Relaxed structures from a DFT study of interstitial H near the interface of Al2O3 on As-terminated In0.5Ga0.5As(001)

They can include metastable forms and reference structures, such as a clean host or a free molecule. Learned potentials proposed many of the starting structures, and made any amorphous part.

A periodic cell (Al58As56Ga24H5In24O81, charge -1), relaxed in r2SCAN:
248
Lattice="11.849 0 0 0 11.7451 0 -0.5169 -0.4714 31.2563" pbc="T T T"
As 7.91 2.276 0.169
As 4.167 4.758 0.232
As 8.017 7.374 0.209
As 0.988 0.774 0.257
H 5.313 5.753 0.339
As 9.431 9.408 0.287
As 10.803 4.924 0.435
As 0.778 6.654 0.553
As 3.583 9.394 0.652
H 9.886 11.722 0.73
In 5.957 8.759 1.49
In 0.111 2.846 1.587
Ga 2.706 11.488 1.61
In 5.747 2.969 1.694
Ga 8.828 0.448 1.781
In 11.485 8.718 1.835
Ga 9.023 5.842 1.884
Ga 2.728 5.858 1.923
As 4.154 1.333 3.037
As 7.514 10.336 3.013
As 7.407 4.413 3.185
As 4.292 7.324 3.197
As 1.354 10.153 3.241
As 10.226 1.713 3.316
As 1.547 4.226 3.318
As 10.128 7.27 3.515
In 5.824 -0.064 4.532
Ga 2.833 8.734 4.646
In 11.664 -0.028 4.666
Ga 2.931 2.787 4.694
Ga 8.743 2.992 4.747
In 5.774 5.816 4.711
Ga 8.719 8.853 4.706
In -0.063 5.713 4.773
As 1.493 1.371 6.149
As 7.375 1.404 6.105
As 4.211 10.247 6.084
As 4.239 4.28 6.184
As 1.516 7.262 6.168
As 7.356 7.34 6.159
As 10.104 10.258 6.187
As 10.101 4.381 6.266
Ga 2.854 -0.082 7.606
Ga 8.727 -0.035 7.609
In -0.115 2.84 7.621
Ga 2.847 5.769 7.604
Ga 8.731 5.893 7.646
In -0.126 8.736 7.604
In 5.75 8.778 7.623
In 5.823 2.831 7.657
As 4.201 1.373 9.121
As 10.111 1.388 9.082
As 1.466 4.334 9.086
As 7.385 4.369 9.101
As 4.183 7.246 9.072
As 10.106 7.314 9.126
As 1.482 10.198 9.086
As 7.376 10.24 9.093
In -0.138 -0.083 10.543
Ga 2.825 2.864 10.542
Ga 8.768 2.885 10.52
In 11.669 5.764 10.549
Ga 2.813 8.68 10.537
In 5.804 -0.075 10.612
In 5.745 5.794 10.578
Ga 8.733 8.788 10.578
As 1.427 1.436 11.999
As 7.414 1.467 12.028
As 1.408 7.227 12.009
As 7.347 7.282 12.017
As 4.222 10.104 11.997
As 4.166 4.301 12.07
As 10.116 4.268 12.056
As 10.125 10.232 12.06
Ga 2.826 -0.111 13.305
Ga 8.69 5.761 13.412
Ga 8.8 0.038 13.49
Ga 2.704 5.724 13.486
In -0.155 8.697 13.512
In -0.136 2.837 13.603
In 5.828 2.889 13.56
In 5.785 8.687 13.6
As 4.171 1.288 14.792
As 1.463 10.29 14.822
As 4.037 7.162 14.94
As 10.003 7.183 14.885
As 7.452 10.316 14.894
As 1.418 4.293 15.145
As 7.349 4.463 15.065
As 10.157 1.39 15.156
Ga 8.816 8.824 16.325
Ga 2.877 8.897 16.283
In 5.655 -0.168 16.368
Ga 2.808 2.562 16.406
Ga 8.72 2.969 16.476
In 11.549 5.816 16.495
In -0.064 -0.199 16.611
In 5.537 5.754 16.578
As 0.785 8.005 17.511
As 6.612 8 17.515
H 8.442 0.361 17.741
As 2.139 0.62 17.783
As 7.334 1.398 17.767
As 4.575 3.549 17.759
As 10.677 9.5 17.939
As 4.704 9.636 17.873
As 9.994 4.526 18.243
H 1.111 7.718 18.964
Al 2.998 3.941 19.435
O 9.588 -0.26 19.75
O 1.394 4.653 19.744
O 6.867 5.885 19.818
Al -0.179 3.737 19.858
Al 6.909 7.832 19.91
O -0.02 1.948 19.963
Al 8.623 5.698 19.973
Al 1.56 1.051 20.079
Al 7.45 1.74 20.199
O 6.93 9.598 20.21
O 4.492 0.34 20.328
O 8.766 7.471 20.398
Al 10.389 1.033 20.506
O 9.124 2.322 20.521
Al 8.315 10.657 20.531
O 2.727 2.49 20.642
O 3.804 5.151 20.562
Al 5.604 10.805 20.616
O 6.072 2.782 20.71
Al 4.474 1.95 20.776
O 7.105 0.158 20.94
Al 5.46 5.731 20.869
Al 2.112 5.829 21.037
O 5.437 7.499 21.078
O 1.127 -0.134 21.273
O 2.618 7.508 21.397
O 11.125 3.865 21.578
O 8.72 4.945 21.601
O 0.368 6.383 21.589
Al 9.836 8.225 21.66
O -0.318 8.884 21.839
O 9.115 9.848 21.885
Al 9.322 3.312 22.015
Al 4.128 8.301 22.008
O 4.723 10.015 22.015
O 10.487 0.716 22.282
O 6.221 5.114 22.398
Al 1.069 7.845 22.382
Al 0.64 10.394 22.372
O 4.384 2.647 22.5
Al 6.158 3.313 22.462
O 1.961 4.75 22.496
O 7.778 2.531 22.634
Al 0.16 4.984 22.622
Al 2.685 3.189 22.76
Al 7.905 5.883 22.923
O 9.277 7.143 22.988
O 1.922 9.385 23.032
Al 9.719 10.808 23.237
Al 11.388 1.816 23.349
O 1.214 2.397 23.309
Al 4.779 10.951 23.583
O 5.866 0.728 23.716
O 10.086 2.985 23.667
O 4.087 7.691 23.707
O 11.398 10.703 23.826
O 8.451 -0.011 24.006
Al 7.451 1.447 23.998
O 3.514 0.484 24.113
O 1.221 7.278 24.074
O 7.076 7.048 24.213
O 6.094 3.123 24.3
O 11.422 5.153 24.307
Al 4.61 1.914 24.426
O 8.29 4.829 24.38
O 6.125 10.003 24.386
O 9.045 9.413 24.539
O 3.196 3.275 24.613
Al 8.799 7.688 24.63
Al 2.566 8.542 24.569
Al 5.378 7.152 24.773
Al 9.94 4.274 24.905
O 3.752 9.939 24.85
O -0.061 1.363 25.023
Al 7.707 10.424 24.992
Al 6.661 4.585 25.111
Al 1.496 2.359 25.217
O 5.101 5.446 25.257
Al 0.802 6.063 25.308
Al -0.153 -0.326 25.417
Al 3.004 -0.329 25.675
O 7.868 1.612 25.79
Al 3.583 4.587 25.81
O 2.457 5.869 25.926
O 9.567 6.912 25.947
O 1.337 10.706 25.949
Al 5.308 9.817 26.004
O 4.908 1.938 26.246
O 0.941 3.655 26.233
O 2.435 1.27 26.276
O 5.3 8.056 26.295
O 2.217 8.404 26.327
O 9.833 3.398 26.433
O 10.284 -0.025 26.486
Al 9.493 1.605 26.598
O 7.098 10.211 26.624
O 6.798 4.027 26.742
Al 6.527 2.269 26.753
O 0.285 6.684 26.877
O 4.407 11.09 26.874
Al 10.572 7.483 27.256
O 11.123 9.194 27.289
O 3.472 3.821 27.442
Al 1.118 9.517 27.361
Al 3.471 2.003 27.54
Al 2.101 6.938 27.487
Al 1.072 3.624 27.974
Al 5.176 7.561 28.023
Al 10.592 10.766 28.015
O 3.794 6.484 28.239
Al 9.666 3.639 28.283
Al 6.724 4.783 28.337
O 6.556 6.511 28.343
O 8.364 8.367 28.329
Al 7.669 9.94 28.305
O 6.861 1.943 28.404
O 9.346 1.868 28.36
O 0.432 11.094 28.39
O 1.83 2.094 28.601
Al 4.731 11.186 28.647
O 11.32 4.021 28.691
O 8.435 4.83 28.735
O 1.639 5.24 28.717
O 1.756 8.407 28.673
O 9.02 11.051 28.749
O 10.318 6.654 28.824
O 4.686 9.108 28.752
O 4.427 1.304 28.904
Al 3.578 4.854 28.983
O 6.518 11.115 29.038
Al 8.408 6.762 29.075
Al 7.952 0.744 29.235
O 5.374 4.051 29.179
O 2.948 10.993 29.151
Al 1.537 0.428 29.351
Al -0.16 5.62 29.469
Al 3.053 9.235 29.583
Al 5.653 2.332 29.693
H 9.83 8.562 30.378

A periodic cell (Al58As56Ga24H5In24O81, net moment 1 μB), relaxed in r2SCAN:
248
Lattice="11.849 0 0 0 11.7451 0 -0.5169 -0.4714 31.2563" pbc="T T T"
As 0.957 0.74 0.239
As 7.876 2.058 0.208
As 4.153 4.729 0.203
As 8.059 7.54 0.231
As 10.72 4.864 0.401
H 5.281 5.738 0.364
As 0.729 6.555 0.507
As 3.504 9.36 0.63
As 9.54 9.508 0.552
Ga 8.341 11.555 1.392
In 0.117 2.834 1.525
In 5.814 8.657 1.557
Ga 2.694 11.474 1.608
In 5.742 2.954 1.675
Ga 2.683 5.773 1.907
Ga 9.026 5.874 1.873
In 11.674 8.625 1.903
H 9.537 0.726 2.526
As 4.144 1.315 3.021
As 7.412 4.398 3.149
As 4.222 7.213 3.221
As 7.297 10.134 3.183
As 1.508 4.169 3.319
As 1.417 10.145 3.3
As 10.41 1.708 3.408
As 10.149 7.256 3.515
In 5.721 11.661 4.611
Ga 2.914 2.746 4.699
Ga 8.714 2.932 4.717
In 5.766 5.744 4.721
Ga 2.839 8.672 4.696
In 11.767 5.664 4.794
Ga 8.692 8.742 4.771
In 11.72 11.632 4.786
As 7.361 1.361 6.098
As 1.522 1.336 6.205
As 4.224 4.225 6.193
As 1.496 7.209 6.188
As 7.332 7.25 6.199
As 4.177 10.187 6.151
As 10.074 10.191 6.209
As 10.079 4.308 6.252
Ga 8.713 -0.077 7.625
In -0.125 2.8 7.643
Ga 2.837 5.722 7.624
In 11.705 8.679 7.639
In 5.812 2.783 7.674
Ga 8.717 5.808 7.673
In 5.752 8.729 7.662
Ga 2.845 11.613 7.676
As 10.099 1.345 9.09
As 1.456 4.295 9.101
As 7.369 4.311 9.126
As 4.17 7.198 9.088
As 10.087 7.25 9.138
As 1.456 10.148 9.117
As 7.37 10.203 9.11
As 4.205 1.328 9.152
Ga 8.759 2.836 10.543
In -0.157 -0.121 10.569
In 5.805 -0.118 10.647
Ga 2.819 2.826 10.561
In 11.662 5.724 10.575
In 5.734 5.753 10.6
Ga 2.802 8.634 10.561
Ga 8.726 8.743 10.593
As 1.417 1.401 12.008
As 7.409 1.429 12.05
As 1.398 7.19 12.027
As 7.335 7.248 12.026
As 4.211 10.062 12.012
As 10.107 4.226 12.069
As 4.155 4.263 12.084
As 10.111 10.191 12.074
Ga 2.818 -0.145 13.315
Ga 8.684 5.73 13.419
Ga 8.796 0.004 13.509
Ga 2.698 5.69 13.503
In -0.16 8.67 13.529
In -0.139 2.803 13.619
In 5.823 2.859 13.577
In 5.777 8.652 13.619
As 4.16 1.261 14.796
As 1.453 10.267 14.833
As 9.994 7.158 14.888
As 7.441 10.289 14.903
As 4.028 7.13 14.953
As 7.342 4.441 15.069
As 10.153 1.36 15.168
As 1.411 4.265 15.155
Ga 8.808 8.799 16.33
Ga 2.869 8.873 16.29
In 5.646 -0.189 16.373
Ga 2.8 2.534 16.414
Ga 8.718 2.95 16.476
In 11.546 5.798 16.495
In -0.069 -0.221 16.631
In 5.536 5.731 16.592
As 0.777 7.986 17.516
As 6.602 7.987 17.511
H 8.434 0.345 17.734
As 2.141 0.597 17.791
As 7.328 1.384 17.76
As 4.572 3.522 17.766
As 10.665 9.476 17.947
As 4.69 9.619 17.875
As 9.987 4.524 18.238
H 1.106 7.7 18.968
Al 2.999 3.965 19.429
O 9.597 -0.24 19.731
O 1.396 4.676 19.735
Al -0.175 3.755 19.85
O 6.87 5.902 19.814
Al 6.913 7.852 19.904
O -0.011 1.967 19.953
Al 8.625 5.717 19.961
Al 1.569 1.07 20.078
Al 7.457 1.757 20.186
O 6.934 9.622 20.187
O 4.506 0.37 20.309
O 8.766 7.49 20.392
Al 10.395 1.054 20.487
O 9.13 2.341 20.508
Al 8.321 10.678 20.511
O 2.73 2.516 20.648
O 3.809 5.176 20.551
Al 5.61 10.83 20.599
Al 4.489 1.984 20.747
O 6.09 2.811 20.695
O 7.114 0.178 20.934
Al 5.465 5.755 20.864
Al 2.116 5.854 21.025
O 5.445 7.522 21.074
O 1.136 -0.106 21.277
O 2.621 7.532 21.39
O 11.135 3.878 21.573
O 8.732 4.966 21.59
O 0.371 6.405 21.579
Al 9.841 8.251 21.647
O -0.314 8.907 21.831
O 9.12 9.875 21.87
Al 9.328 3.332 22
Al 4.132 8.328 21.993
O 4.722 10.044 21.995
O 10.491 0.738 22.265
Al 6.17 3.339 22.447
O 6.231 5.14 22.394
Al 1.071 7.865 22.374
Al 0.645 10.414 22.361
O 4.403 2.671 22.484
O 1.97 4.775 22.484
O 7.786 2.556 22.626
Al 0.17 5.005 22.611
Al 2.696 3.207 22.72
Al 7.919 5.909 22.906
O 9.284 7.17 22.979
O 1.925 9.406 23.023
Al 9.729 10.85 23.21
Al 11.4 1.843 23.324
O 1.226 2.424 23.29
Al 4.782 10.983 23.559
O 5.876 0.752 23.721
O 10.091 3.002 23.656
O 4.092 7.722 23.697
O 11.403 10.732 23.812
O 8.461 0.023 23.994
Al 7.46 1.48 23.992
O 3.519 0.518 24.096
O 1.225 7.299 24.07
O 7.083 7.067 24.21
O 6.107 3.153 24.293
O 11.427 5.178 24.297
Al 4.62 1.947 24.408
O 8.305 4.859 24.365
O 6.124 10.017 24.355
Al 2.572 8.568 24.549
O 9.051 9.442 24.519
O 3.206 3.303 24.593
Al 8.804 7.719 24.615
Al 5.385 7.185 24.761
O 3.755 9.971 24.832
Al 9.948 4.293 24.882
Al 7.706 10.449 24.949
O -0.051 1.401 25.004
Al 6.67 4.63 25.084
Al 1.509 2.395 25.19
O 5.106 5.48 25.245
Al 0.811 6.077 25.3
Al -0.143 -0.288 25.393
Al 3.007 -0.295 25.653
O 7.882 1.653 25.787
Al 3.591 4.616 25.785
O 2.471 5.903 25.918
O 1.343 10.742 25.934
O 9.556 6.966 25.956
Al 5.307 9.849 25.974
O 4.92 1.975 26.235
O 0.958 3.694 26.213
O 2.44 1.305 26.26
O 5.312 8.091 26.289
O 2.224 8.439 26.308
O 9.848 3.443 26.424
O 10.301 0.022 26.472
Al 9.512 1.652 26.577
O 7.102 10.244 26.585
Al 6.538 2.323 26.737
O 6.814 4.082 26.724
O 0.294 6.703 26.88
O 4.405 11.116 26.858
Al 10.589 7.53 27.236
O 11.134 9.235 27.266
Al 1.129 9.551 27.337
O 3.477 3.853 27.426
Al 3.482 2.035 27.514
Al 2.131 6.979 27.46
Al 1.092 3.656 27.954
Al 5.197 7.609 28.019
Al 10.607 10.809 27.987
O 3.818 6.525 28.227
O 9.357 1.918 28.347
Al 9.68 3.692 28.271
Al 6.741 4.832 28.316
Al 7.673 10.004 28.254
O 6.873 2.021 28.403
O 6.581 6.566 28.365
O 8.374 8.446 28.385
O 0.445 11.123 28.377
O 1.831 2.124 28.596
Al 4.735 11.223 28.625
O 11.338 4.085 28.665
O 8.451 4.888 28.734
O 1.665 5.283 28.694
O 1.766 8.44 28.652
O 9.03 11.102 28.72
O 10.332 6.733 28.824
O 4.698 9.149 28.757
O 4.433 1.339 28.878
Al 3.601 4.891 28.954
O 6.529 11.169 28.993
Al 8.421 6.821 29.068
Al 7.971 0.803 29.179
O 5.387 4.107 29.164
O 2.962 11.029 29.165
Al 1.542 0.455 29.335
Al -0.108 5.702 29.372
Al 3.06 9.265 29.57
Al 5.642 2.374 29.68
H 9.528 9.176 30.395

A periodic cell (Al58As56Ga24H5In24O81, charge -1), relaxed in r2SCAN:
248
Lattice="11.849 0 0 0 11.7451 0 -0.5169 -0.4714 31.2563" pbc="T T T"
As 7.922 2.131 0.222
As 4.152 4.713 0.228
As 7.899 7.38 0.239
As 10.4 10.54 0.172
As 1.982 1.638 0.36
As 10.7 4.856 0.412
H 5.241 5.781 0.36
H 11.47 11.601 0.429
As 0.681 6.575 0.53
As 3.505 9.417 0.639
H 8.789 8.509 0.707
In 5.814 8.677 1.538
In 0.01 2.81 1.612
Ga 8.847 -0.019 1.693
In 5.737 2.918 1.677
Ga 2.775 11.528 1.675
In 11.594 8.812 1.755
Ga 2.639 5.744 1.908
Ga 8.965 5.818 1.876
As 4.222 1.318 3.137
As 7.394 10.19 3.078
As 10.161 1.467 3.173
As 7.397 4.363 3.172
As 4.214 7.219 3.195
As 1.429 10.156 3.275
As 1.461 4.176 3.355
As 10.143 7.341 3.385
Ga 8.762 2.883 4.638
In 5.85 11.659 4.619
Ga 2.914 2.769 4.708
In 5.767 5.761 4.7
In 11.751 5.775 4.732
Ga 2.867 8.708 4.664
Ga 8.705 8.782 4.703
In 11.679 11.659 4.672
As 7.424 1.38 6.124
As 4.228 10.202 6.124
As 1.484 1.337 6.156
As 4.227 4.253 6.193
As 10.097 4.329 6.167
As 1.509 7.254 6.168
As 7.35 7.276 6.156
As 10.093 10.208 6.179
Ga 8.753 -0.074 7.62
In -0.124 2.834 7.59
In 5.826 2.797 7.646
Ga 2.835 5.749 7.602
Ga 8.724 5.807 7.609
In 5.773 8.732 7.642
In 11.713 8.706 7.613
Ga 2.844 11.62 7.614
As 4.202 1.337 9.113
As 10.127 1.372 9.078
As 1.458 4.307 9.08
As 7.384 4.325 9.103
As 4.181 7.212 9.077
As 10.095 7.251 9.1
As 1.472 10.164 9.098
As 7.39 10.207 9.1
In -0.135 -0.101 10.548
Ga 2.825 2.835 10.532
Ga 8.77 2.848 10.523
In 11.665 5.734 10.549
Ga 2.813 8.649 10.543
In 5.806 -0.108 10.61
In 5.746 5.759 10.577
Ga 8.739 8.739 10.569
As 1.433 1.413 12.003
As 7.412 1.434 12.03
As 1.406 7.197 12.012
As 7.347 7.25 12.017
As 4.222 10.077 12.001
As 10.115 4.237 12.059
As 4.164 4.269 12.068
As 10.128 10.198 12.051
Ga 2.83 -0.135 13.31
Ga 8.692 5.734 13.414
Ga 8.802 0.004 13.487
Ga 2.706 5.695 13.489
In -0.151 8.676 13.514
In -0.132 2.812 13.608
In 5.827 2.862 13.562
In 5.787 8.659 13.6
As 4.17 1.266 14.801
As 1.465 10.27 14.827
As 4.04 7.136 14.943
As 10.004 7.161 14.885
As 7.453 10.289 14.896
As 7.348 4.439 15.066
As 10.159 1.362 15.157
As 1.419 4.268 15.152
Ga 8.82 8.801 16.328
Ga 2.88 8.875 16.283
In 5.661 -0.189 16.369
Ga 2.807 2.537 16.419
Ga 8.722 2.947 16.474
In 11.55 5.797 16.497
In -0.061 -0.22 16.621
In 5.544 5.735 16.586
As 0.786 7.987 17.512
As 6.614 7.987 17.521
H 8.446 0.343 17.746
As 2.14 0.6 17.803
As 7.338 1.381 17.77
As 4.574 3.53 17.773
As 10.676 9.479 17.947
As 4.703 9.62 17.876
As 9.991 4.517 18.247
H 1.116 7.702 18.964
Al 2.998 3.956 19.44
O 1.392 4.662 19.744
O 9.591 -0.262 19.756
O 6.871 5.894 19.826
Al -0.176 3.736 19.861
Al 6.912 7.84 19.918
O -0.011 1.946 19.978
Al 8.627 5.706 19.978
Al 1.57 1.048 20.101
Al 7.46 1.742 20.2
O 6.931 9.606 20.214
O 4.499 0.356 20.32
O 8.767 7.479 20.413
Al 10.395 1.029 20.512
O 9.134 2.321 20.522
Al 8.317 10.663 20.546
O 3.804 5.168 20.563
Al 5.603 10.815 20.614
O 2.732 2.506 20.661
O 6.091 2.798 20.703
Al 4.491 1.97 20.761
O 7.106 0.165 20.947
Al 5.464 5.742 20.877
Al 2.106 5.85 21.034
O 5.438 7.509 21.083
O 1.146 -0.133 21.303
O 2.611 7.525 21.41
O 11.127 3.873 21.578
O 8.729 4.953 21.605
O 0.36 6.4 21.586
Al 9.838 8.238 21.675
O -0.322 8.896 21.874
O 9.116 9.86 21.903
Al 9.328 3.317 22.012
Al 4.127 8.31 22.012
O 4.71 10.028 22.008
O 10.501 0.708 22.285
O 6.232 5.125 22.402
Al 1.061 7.843 22.415
Al 0.639 10.402 22.404
O 4.405 2.659 22.492
Al 6.173 3.325 22.459
O 1.958 4.766 22.486
O 7.785 2.535 22.634
Al 0.157 5 22.619
Al 2.697 3.204 22.719
Al 7.92 5.897 22.927
O 9.288 7.156 23.003
O 1.901 9.377 23.073
Al 11.403 1.819 23.341
O 1.225 2.419 23.285
Al 9.723 10.815 23.264
Al 4.772 10.962 23.578
O 5.872 0.735 23.734
O 10.087 2.972 23.66
O 4.092 7.702 23.711
O 11.405 10.731 23.865
O 8.45 0.005 24.019
Al 7.455 1.466 24.014
O 3.515 0.498 24.094
O 1.232 7.232 24.095
O 7.086 7.061 24.214
O 6.114 3.134 24.301
O 11.403 5.156 24.299
Al 4.613 1.931 24.417
O 8.307 4.842 24.382
O 6.109 9.998 24.372
O 9.038 9.435 24.545
O 3.211 3.314 24.587
Al 8.8 7.71 24.64
Al 2.564 8.525 24.587
Al 5.389 7.17 24.772
Al 9.945 4.253 24.895
O 3.734 9.952 24.852
O -0.033 1.408 25.022
Al 7.685 10.436 24.985
Al 6.679 4.602 25.107
Al 1.513 2.42 25.181
O 5.126 5.462 25.247
Al 0.832 5.976 25.335
Al -0.139 -0.272 25.447
Al 2.999 -0.298 25.667
O 7.872 1.631 25.813
Al 3.612 4.615 25.798
O 2.515 5.922 25.937
O 9.533 6.979 25.997
Al 5.285 9.829 25.996
O 1.337 10.772 26.03
O 2.451 1.328 26.225
O 4.911 1.977 26.237
O 0.972 3.779 26.163
O 5.289 8.068 26.295
O 2.196 8.442 26.34
O 9.847 3.414 26.441
O 10.324 0.028 26.524
Al 9.488 1.627 26.644
O 7.062 10.208 26.611
O 6.814 4.058 26.744
Al 6.525 2.302 26.756
O 0.297 6.667 26.885
O 4.404 11.13 26.852
Al 10.61 7.508 27.253
O 11.131 9.224 27.302
O 3.488 3.858 27.434
Al 1.118 9.552 27.399
Al 3.465 2.043 27.513
Al 2.128 6.969 27.486
Al 1.082 3.688 27.928
Al 5.193 7.592 28.03
Al 10.562 10.773 28.061
Al 9.674 3.695 28.301
Al 6.738 4.814 28.337
O 3.816 6.515 28.262
O 6.575 6.545 28.346
Al 7.607 10.007 28.303
O 9.337 1.939 28.398
O 6.841 1.995 28.415
O 1.79 2.131 28.502
O 8.311 8.466 28.5
O 0.38 11.116 28.51
Al 4.703 11.231 28.626
O 8.94 11.155 28.624
O 11.336 4.098 28.652
O 1.665 5.284 28.698
O 1.753 8.414 28.686
O 4.683 9.138 28.741
O 8.444 4.885 28.753
O 10.318 6.73 28.839
O 4.397 1.344 28.889
Al 3.599 4.878 28.987
O 6.467 11.17 29.037
Al 8.404 6.825 29.106
O 2.923 11.005 29.096
Al 7.933 0.806 29.223
O 5.393 4.086 29.196
Al 1.541 0.476 29.331
Al -0.121 5.697 29.411
Al 3.056 9.259 29.575
Al 5.631 2.349 29.711

A periodic cell (Al58As56Ga24H5In24O81, net moment 1 μB), relaxed in r2SCAN:
248
Lattice="11.849 0 0 0 11.7451 0 -0.5169 -0.4714 31.2563" pbc="T T T"
H 0.158 0.072 0.212
As 7.959 2.14 0.212
As 4.137 4.713 0.212
As 7.9 7.397 0.23
As 10.356 10.487 0.181
As 1.34 1.105 0.377
As 10.674 4.867 0.409
H 5.266 5.717 0.386
As 0.661 6.58 0.52
As 3.496 9.362 0.636
H 8.798 8.554 0.659
In 5.82 8.668 1.544
Ga 8.842 -0.019 1.675
In 5.775 2.914 1.659
In 11.75 2.914 1.763
In 11.564 8.793 1.773
Ga 2.8 11.409 1.775
Ga 2.639 5.784 1.886
Ga 8.948 5.838 1.873
As 4.186 1.329 3.072
As 7.386 10.193 3.069
As 10.125 1.435 3.214
As 7.388 4.367 3.174
As 4.215 7.214 3.204
As 1.394 10.104 3.327
As 1.499 4.208 3.361
As 10.122 7.33 3.404
In 5.804 11.64 4.589
Ga 2.896 2.748 4.719
Ga 8.72 2.868 4.662
In 5.75 5.745 4.716
In 11.73 5.763 4.749
Ga 2.857 8.67 4.699
Ga 8.682 8.778 4.714
In 11.664 11.643 4.715
As 7.37 1.362 6.113
As 4.208 10.194 6.122
As 1.472 1.331 6.166
As 4.213 4.23 6.195
As 10.077 4.309 6.168
As 1.489 7.228 6.186
As 7.331 7.269 6.157
As 10.068 10.19 6.192
Ga 8.719 -0.083 7.62
In 11.706 2.827 7.608
Ga 2.819 5.726 7.617
Ga 8.709 5.799 7.615
In 11.696 8.693 7.633
Ga 2.832 11.61 7.628
In 5.807 2.784 7.667
In 5.758 8.727 7.651
As 4.186 1.323 9.123
As 10.101 1.358 9.071
As 1.443 4.294 9.09
As 7.37 4.319 9.102
As 4.166 7.201 9.073
As 10.077 7.236 9.105
As 1.458 10.156 9.101
As 7.371 10.199 9.104
Ga 2.811 2.823 10.545
Ga 8.755 2.841 10.526
Ga 2.8 8.638 10.547
In -0.155 -0.109 10.551
In 5.792 -0.118 10.626
In 11.652 5.726 10.562
In 5.732 5.754 10.583
Ga 8.724 8.73 10.576
As 1.416 1.402 12.004
As 7.401 1.429 12.031
As 1.394 7.191 12.014
As 7.333 7.243 12.018
As 4.208 10.064 12.004
As 10.102 4.225 12.06
As 4.153 4.26 12.067
As 10.113 10.189 12.051
Ga 2.817 -0.144 13.312
Ga 8.681 5.727 13.415
Ga 8.791 -0.002 13.49
Ga 2.697 5.688 13.491
In -0.162 8.672 13.519
In -0.143 2.804 13.614
In 5.819 2.857 13.567
In 5.776 8.652 13.609
As 4.16 1.259 14.797
As 1.452 10.266 14.83
As 4.029 7.126 14.945
As 9.993 7.156 14.882
As 7.441 10.286 14.895
As 1.411 4.263 15.15
As 7.339 4.435 15.067
As 10.149 1.354 15.157
Ga 8.808 8.796 16.325
Ga 2.87 8.869 16.284
In 5.648 -0.193 16.372
Ga 2.8 2.533 16.416
Ga 8.716 2.942 16.474
In 11.543 5.795 16.493
In -0.071 -0.223 16.627
In 5.537 5.729 16.59
As 0.777 7.983 17.511
As 6.604 7.984 17.517
H 8.439 0.336 17.742
As 2.136 0.597 17.799
As 7.333 1.375 17.768
As 4.571 3.521 17.771
As 10.664 9.473 17.943
As 4.69 9.615 17.873
As 9.99 4.515 18.243
H 1.106 7.695 18.962
Al 3.001 3.961 19.438
O 9.598 -0.254 19.75
O 1.397 4.669 19.746
O 6.872 5.898 19.825
Al -0.173 3.745 19.859
Al 6.914 7.847 19.913
O -0.008 1.956 19.973
Al 8.629 5.71 19.97
Al 1.573 1.059 20.094
Al 7.464 1.747 20.195
O 6.933 9.615 20.203
O 4.509 0.365 20.319
O 8.769 7.483 20.406
Al 10.4 1.037 20.506
O 9.137 2.327 20.523
Al 8.323 10.668 20.534
O 3.811 5.172 20.561
Al 5.613 10.826 20.617
O 2.736 2.513 20.664
O 6.099 2.804 20.705
Al 4.497 1.98 20.755
Al 5.468 5.749 20.877
O 7.117 0.171 20.951
Al 2.116 5.853 21.035
O 5.445 7.517 21.086
O 1.146 -0.117 21.298
O 2.62 7.531 21.404
O 11.136 3.876 21.581
O 8.736 4.958 21.599
O 0.371 6.401 21.591
Al 9.842 8.243 21.664
O -0.315 8.902 21.853
O 9.118 9.863 21.894
Al 9.335 3.323 22.01
Al 4.133 8.322 22.005
O 4.72 10.04 22.012
O 10.503 0.715 22.283
O 6.238 5.132 22.405
Al 1.07 7.856 22.394
Al 0.642 10.409 22.385
O 4.411 2.664 22.495
Al 6.179 3.331 22.459
O 1.973 4.773 22.493
O 7.793 2.547 22.639
Al 0.172 4.999 22.621
Al 2.701 3.204 22.715
Al 7.927 5.9 22.917
O 9.287 7.163 22.998
O 1.917 9.396 23.051
Al 9.727 10.826 23.246
Al 11.413 1.827 23.333
O 1.233 2.426 23.291
Al 4.778 10.977 23.578
O 5.878 0.746 23.736
O 10.1 2.982 23.662
O 4.093 7.718 23.709
O 11.407 10.72 23.848
O 8.458 0.007 24.016
Al 7.467 1.469 24.005
O 3.519 0.514 24.114
O 1.23 7.275 24.086
O 7.085 7.053 24.226
O 6.115 3.148 24.306
O 11.425 5.166 24.308
Al 4.624 1.945 24.415
O 8.318 4.85 24.376
O 6.116 10.01 24.375
O 9.043 9.435 24.544
O 3.213 3.303 24.601
Al 8.8 7.712 24.635
Al 2.573 8.55 24.568
Al 5.385 7.179 24.772
Al 9.955 4.267 24.891
O 3.743 9.967 24.854
O -0.022 1.395 25.01
Al 7.695 10.44 24.981
Al 6.679 4.63 25.093
Al 1.523 2.401 25.192
O 5.112 5.473 25.25
Al 0.821 6.045 25.319
Al -0.136 -0.285 25.423
Al 3.007 -0.293 25.676
O 7.893 1.645 25.801
Al 3.602 4.614 25.795
O 2.487 5.906 25.935
O 9.539 6.98 25.992
Al 5.294 9.841 25.994
O 1.342 10.76 26.009
O 4.926 1.975 26.244
O 0.974 3.715 26.209
O 2.45 1.316 26.275
O 5.294 8.081 26.297
O 2.211 8.433 26.325
O 9.859 3.43 26.439
O 10.332 0.029 26.509
Al 9.511 1.64 26.621
O 7.075 10.218 26.612
Al 6.546 2.322 26.734
O 6.82 4.079 26.732
O 0.296 6.688 26.893
O 4.403 11.123 26.873
Al 10.6 7.52 27.253
O 11.137 9.23 27.294
O 3.496 3.859 27.441
Al 1.123 9.532 27.363
Al 3.504 2.046 27.518
Al 2.138 6.966 27.479
Al 1.096 3.675 27.955
Al 5.202 7.604 28.028
Al 10.581 10.788 28.036
Al 9.688 3.701 28.288
Al 6.75 4.826 28.325
O 3.826 6.522 28.253
O 6.586 6.557 28.344
Al 7.632 10.011 28.296
O 9.362 1.938 28.384
O 6.868 2.008 28.396
O 8.339 8.47 28.494
O 0.404 11.125 28.481
O 1.829 2.136 28.593
Al 4.732 11.232 28.639
O 8.97 11.151 28.634
O 11.347 4.097 28.675
O 8.455 4.889 28.749
O 1.674 5.292 28.699
O 1.768 8.432 28.673
O 10.324 6.734 28.839
O 4.693 9.146 28.76
O 4.427 1.35 28.903
Al 3.617 4.887 28.979
O 6.497 11.178 29.038
Al 8.41 6.826 29.097
Al 7.963 0.815 29.2
O 5.411 4.096 29.198
O 2.955 11.031 29.16
Al 1.567 0.468 29.289
Al -0.102 5.714 29.386
Al 3.064 9.265 29.578
Al 5.671 2.361 29.694
